Relaxed surfaces of WCo3 (P63/mmc)

Miller indices refer to the conventional cell with roughly a = 5.1 Å, c = 4.1 Å. A slab's termination, or an adsorbate's site, needn't be the most stable one. Unless it was free, the lattice is the bulk crystal's, which may come from another functional.

A (0001) slab (24 Co and 8 W atoms), relaxed in RPBE:
32
Lattice="5.1423 0 0 0 8.8924 0 0 0 20.929" pbc="T T F"
Co 0 1.47 7.369
Co 1.271 3.701 7.36
Co 3.871 3.701 7.36
Co 2.571 5.917 7.369
Co 1.3 8.147 7.36
Co 3.843 8.147 7.36
W 2.571 1.492 7.496
W 0 5.938 7.496
Co 1.263 0.719 9.43
Co 3.879 0.719 9.43
W 0 2.954 9.366
Co 2.571 3.007 9.432
Co 1.308 5.166 9.43
Co 3.834 5.166 9.43
W 2.571 7.4 9.366
Co 0 7.453 9.432
Co 0 1.439 11.497
Co 1.308 3.727 11.499
Co 3.834 3.727 11.499
Co 2.571 5.885 11.497
Co 1.263 8.173 11.499
Co 3.879 8.173 11.499
W 2.571 1.492 11.563
W 0 5.938 11.563
W 0 2.954 13.433
W 2.571 7.401 13.433
Co 1.3 0.745 13.569
Co 3.843 0.745 13.569
Co 2.571 2.976 13.56
Co 1.271 5.192 13.569
Co 3.871 5.192 13.569
Co 0 7.422 13.56

A (0001) slab with H added as an adsorbate (24 Co, 1 H and 8 W atoms), relaxed in RPBE with the first 16 atoms held:
33
Lattice="5.1423 0 0 0 8.8924 0 0 0 20.929" pbc="T T F"
Co 0 1.47 6.119
Co 1.271 3.701 6.11
Co 3.871 3.701 6.11
Co 2.571 5.917 6.119
Co 1.3 8.147 6.11
Co 3.843 8.147 6.11
W 2.571 1.492 6.246
W 0 5.938 6.246
W 0 2.954 8.116
W 2.571 7.4 8.116
Co 1.263 0.719 8.18
Co 3.879 0.719 8.18
Co 2.571 3.007 8.182
Co 1.308 5.166 8.18
Co 3.834 5.166 8.18
Co 0 7.453 8.182
Co 1.308 3.729 10.245
Co 3.834 3.729 10.245
Co 2.571 5.892 10.241
Co 0 1.443 10.251
W 2.571 1.493 10.308
W 0 5.942 10.311
Co 1.26 8.176 10.253
Co 3.883 8.176 10.253
W 0 2.968 12.175
W 2.571 7.403 12.175
Co 2.571 2.98 12.3
Co 1.278 5.195 12.311
Co 3.864 5.195 12.311
Co 1.314 0.752 12.373
Co 3.828 0.752 12.373
Co 0 7.416 12.356
H 0 0.022 13.247

A (0001) slab with H added as an adsorbate (24 Co, 1 H and 8 W atoms, net moment 0.4 μB), relaxed in RPBE with the first 16 atoms held:
33
Lattice="5.1423 0 0 0 8.8924 0 0 0 20.929" pbc="T T F"
Co 0 1.47 6.119
Co 1.271 3.701 6.11
Co 3.871 3.701 6.11
Co 2.571 5.917 6.119
Co 1.3 8.147 6.11
Co 3.843 8.147 6.11
W 2.571 1.492 6.246
W 0 5.938 6.246
W 0 2.954 8.116
W 2.571 7.4 8.116
Co 1.263 0.719 8.18
Co 3.879 0.719 8.18
Co 2.571 3.007 8.182
Co 1.308 5.166 8.18
Co 3.834 5.166 8.18
Co 0 7.453 8.182
Co 1.306 3.732 10.246
Co 3.836 3.729 10.246
Co 2.564 5.889 10.244
Co 1.262 8.174 10.244
Co 0.002 1.44 10.25
W 2.569 1.498 10.311
W 5.131 5.948 10.314
Co 3.884 8.181 10.253
W 0.003 2.952 12.18
W 2.578 7.401 12.197
Co 3.843 0.763 12.317
Co 2.568 2.981 12.306
Co 1.264 5.178 12.316
Co 3.859 5.2 12.313
Co 5.117 7.429 12.338
Co 1.297 0.755 12.355
H 1.17 8.203 13.355

A (0001) slab with N added as an adsorbate (24 Co, 1 N and 8 W atoms, net moment 1.6 μB), relaxed in RPBE with the first 16 atoms held:
33
Lattice="5.1423 0 0 0 8.8924 0 0 0 20.929" pbc="T T F"
Co 0 1.47 6.119
Co 1.271 3.701 6.11
Co 3.871 3.701 6.11
Co 2.571 5.917 6.119
Co 1.3 8.147 6.11
Co 3.843 8.147 6.11
W 2.571 1.492 6.246
W 0 5.938 6.246
W 0 2.954 8.116
W 2.571 7.4 8.116
Co 1.263 0.719 8.18
Co 3.879 0.719 8.18
Co 2.571 3.007 8.182
Co 1.308 5.166 8.18
Co 3.834 5.166 8.18
Co 0 7.453 8.182
Co 0 1.447 10.237
Co 2.571 5.906 10.235
Co 1.255 8.17 10.238
Co 3.888 8.17 10.238
W 2.571 1.473 10.301
Co 1.313 3.736 10.259
Co 3.83 3.736 10.259
W 0 5.934 10.325
W 0 2.936 12.184
Co 1.291 0.753 12.317
Co 3.851 0.753 12.317
Co 2.571 2.907 12.282
Co 0 7.476 12.285
W 2.571 7.496 12.258
Co 1.275 5.103 12.365
Co 3.867 5.103 12.365
N 2.571 5.913 13.349

A (0001) slab with N added as an adsorbate (24 Co, 1 N and 8 W atoms, net moment 0.2 μB), relaxed in RPBE with the first 16 atoms held:
33
Lattice="5.1423 0 0 0 8.8924 0 0 0 20.929" pbc="T T F"
Co 0 1.47 6.119
Co 1.271 3.701 6.11
Co 3.871 3.701 6.11
Co 2.571 5.917 6.119
Co 1.3 8.147 6.11
Co 3.843 8.147 6.11
W 2.571 1.492 6.246
W 0 5.938 6.246
W 0 2.954 8.116
W 2.571 7.4 8.116
Co 1.263 0.719 8.18
Co 3.879 0.719 8.18
Co 2.571 3.007 8.182
Co 1.308 5.166 8.18
Co 3.834 5.166 8.18
Co 0 7.453 8.182
Co 0.006 1.442 10.236
Co 3.827 3.725 10.235
Co 3.92 8.18 10.227
W 2.577 1.486 10.299
Co 1.306 3.743 10.255
Co 2.558 5.909 10.252
W 5.12 5.938 10.287
Co 1.273 8.162 10.264
W 5.13 2.941 12.171
Co 3.849 0.744 12.31
Co 1.292 0.765 12.295
Co 2.565 2.966 12.298
Co 3.812 5.134 12.266
W 2.582 7.428 12.286
Co 1.224 5.13 12.389
Co 5.103 7.409 12.399
N 1.272 6.633 13.441
